Relaxed structures: Al0.125Ga0.875Sb/In0.125Al0.875As0.125Sb0.875 on InAs0.9375Sb0.0625(110)

Each layer is strained to the substrate's lattice, and an alloy is one quasirandom cell.

Bulk Al0.125Ga0.875Sb, strained in its (110) plane (2 Al, 14 Ga and 16 Sb atoms), relaxed in r2SCAN+rVV10:
32
Lattice="8.6465 0 0 0 12.228 0 0 0 8.6527" pbc="T T T"
Sb 2.162 4.594 1.09
Sb 6.485 4.586 1.081
Ga 4.325 6.118 1.088
Ga 8.644 6.119 1.088
Sb 2.17 10.69 1.08
Sb 6.476 10.686 1.083
Ga 4.326 12.222 1.087
Al 8.643 12.225 1.082
Sb 4.324 1.528 3.247
Ga 2.164 3.063 3.246
Ga 6.483 3.061 3.246
Sb 4.326 7.642 3.249
Sb 8.644 7.647 3.247
Ga 2.165 9.168 3.245
Ga 6.482 9.167 3.246
Sb 0 1.537 3.253
Sb 2.164 4.598 5.398
Sb 6.483 4.589 5.406
Ga 4.325 6.118 5.407
Ga 8.645 6.119 5.408
Sb 2.162 10.699 5.406
Sb 6.485 10.695 5.404
Ga 4.326 12.224 5.408
Ga 8.644 12.225 5.405
Sb 4.332 1.519 7.573
Sb 8.637 1.529 7.561
Al 2.163 3.061 7.567
Ga 6.481 3.06 7.566
Sb 0 7.643 7.573
Sb 4.324 7.638 7.57
Ga 2.166 9.167 7.567
Ga 6.481 9.167 7.567

Bulk In0.125Al0.875As0.125Sb0.875, strained in its (110) plane (14 Al, 2 As, 2 In and 14 Sb atoms), relaxed in r2SCAN+rVV10:
32
Lattice="8.6465 0 0 0 12.228 0 0 0 8.7254" pbc="T T T"
Al 4.351 0.031 1.106
Sb 2.142 4.549 1.117
Sb 6.503 4.529 1.128
Al 4.35 6.092 1.123
Al 8.618 6.124 1.105
Sb 6.422 10.635 1.092
In 8.621 0.108 1.196
Sb 2.227 10.722 1.189
Sb 4.349 1.527 3.294
Al 2.063 2.967 3.31
Al 6.58 2.987 3.294
Sb 4.349 7.649 3.299
Sb 8.623 7.67 3.288
Al 2.173 9.153 3.296
As 8.618 1.584 3.394
Al 6.475 9.252 3.385
Al 8.532 0.024 5.345
Sb 2.145 10.808 5.35
Sb 2.153 4.571 5.437
Sb 6.49 4.554 5.426
Al 4.333 6.076 5.423
Al 8.633 6.103 5.439
As 6.506 10.731 5.425
Al 4.444 12.163 5.429
Sb 8.629 1.559 7.532
Al 6.488 9.271 7.5
Sb 4.34 1.492 7.609
Al 2.172 3.052 7.612
Al 6.473 3.077 7.627
Sb 4.43 7.575 7.61
Sb 8.54 7.6 7.617
In 2.161 9.185 7.609

A superlattice of the two layers (32 Al, 4 As, 28 Ga, 4 In and 60 Sb atoms), relaxed in r2SCAN:
128
Lattice="8.6465 0 0 0 12.228 0 0 0 34.7563" pbc="T T T"
Sb 2.166 4.601 1.028
Sb 6.474 10.7 1.019
Ga 4.342 0.031 1.103
Al 8.626 0.027 1.085
Sb 6.481 4.573 1.103
Ga 4.345 6.13 1.059
Ga 8.626 6.114 1.077
Sb 2.17 10.775 1.188
Sb 8.644 1.573 3.246
Ga 2.167 3.101 3.22
Sb 0.003 7.657 3.229
Sb 4.322 7.654 3.226
Ga 6.483 9.177 3.196
Sb 4.328 1.565 3.254
Ga 6.483 3.087 3.283
Ga 2.166 9.183 3.281
Ga 4.325 0.012 5.399
Ga 8.646 0.017 5.389
Sb 2.164 4.619 5.387
Sb 6.483 4.622 5.426
Ga 0 6.145 5.401
Ga 4.324 6.144 5.397
Sb 2.162 10.714 5.433
Sb 6.486 10.709 5.37
Sb 4.331 1.537 7.567
Sb 8.636 1.547 7.552
Al 2.162 3.079 7.558
Ga 6.48 3.08 7.574
Sb 0.001 7.664 7.571
Sb 4.323 7.66 7.566
Ga 2.165 9.189 7.589
Ga 6.482 9.191 7.554
Ga 4.327 0.015 9.734
Al 8.642 0.022 9.729
Sb 2.161 4.606 9.742
Sb 6.485 4.6 9.74
Ga 4.326 6.135 9.736
Ga 8.644 6.136 9.737
Sb 2.167 10.718 9.742
Sb 6.479 10.708 9.733
Sb 4.324 1.539 11.901
Sb 8.645 1.543 11.91
Ga 2.163 3.075 11.907
Ga 6.483 3.072 11.902
Sb 4.325 7.673 11.893
Sb 8.643 7.667 11.897
Ga 2.162 9.192 11.899
Ga 6.483 9.195 11.91
Sb 6.475 4.619 14.044
Ga 4.325 6.147 14.044
Ga 4.325 0.012 14.066
Ga 8.643 0.001 14.069
Sb 2.171 4.625 14.051
Ga 8.644 6.136 14.053
Sb 2.166 10.707 14.066
Sb 6.48 10.699 14.099
Sb 4.326 1.54 16.226
Sb 8.64 1.611 16.164
Al 2.175 3.109 16.231
Ga 6.467 3.092 16.195
Sb 0.006 7.637 16.233
Ga 2.172 9.155 16.205
Sb 4.32 7.602 16.252
Ga 6.477 9.145 16.262
Sb 6.507 4.539 18.413
Al 8.639 6.121 18.427
Sb 2.224 10.635 18.381
Al 4.33 12.219 18.394
In 8.643 0.076 18.498
Sb 2.138 4.538 18.486
Al 4.331 6.075 18.46
Sb 6.424 10.629 18.468
Sb 4.344 1.49 20.587
Al 2.06 2.93 20.643
Al 6.58 2.962 20.57
Sb 4.351 7.638 20.626
Sb 8.619 7.66 20.612
Al 2.174 9.141 20.562
As 8.618 1.552 20.702
Al 6.474 9.242 20.74
Sb 2.147 10.793 22.625
Al 8.533 0.007 22.661
Sb 6.489 4.522 22.716
Al 4.334 6.051 22.738
Al 8.632 6.077 22.748
Al 4.445 12.15 22.738
Sb 2.153 4.548 22.756
As 6.506 10.72 22.764
Sb 8.631 1.54 24.847
Al 6.486 9.25 24.82
Sb 4.339 1.475 24.918
Al 2.172 3.034 24.928
Al 6.474 3.056 24.927
Sb 4.43 7.554 24.92
Sb 8.538 7.579 24.922
In 2.16 9.165 24.891
Al 4.348 0.012 27.139
Sb 2.143 4.536 27.148
Al 8.619 6.107 27.137
Sb 6.418 10.617 27.128
In 8.622 0.083 27.234
Sb 6.504 4.513 27.154
Al 4.351 6.074 27.157
Sb 2.23 10.695 27.21
Sb 4.347 1.517 29.321
Al 2.062 2.958 29.335
Al 6.58 2.976 29.325
Sb 4.349 7.62 29.337
Sb 8.624 7.648 29.322
Al 2.175 9.132 29.326
As 8.619 1.578 29.421
Al 6.474 9.228 29.408
Al 8.535 0.02 31.367
As 6.511 10.729 31.419
Sb 2.144 10.797 31.374
Sb 2.145 4.545 31.47
Sb 6.498 4.522 31.475
Al 4.334 6.045 31.466
Al 8.632 6.087 31.477
Al 4.445 12.15 31.451
Al 6.492 9.289 33.491
Sb 4.341 1.472 33.638
Sb 8.628 1.478 33.615
Al 2.16 3.007 33.632
Sb 4.433 7.606 33.608
Sb 8.535 7.603 33.642
Al 6.485 3.04 33.68
In 2.156 9.192 33.654
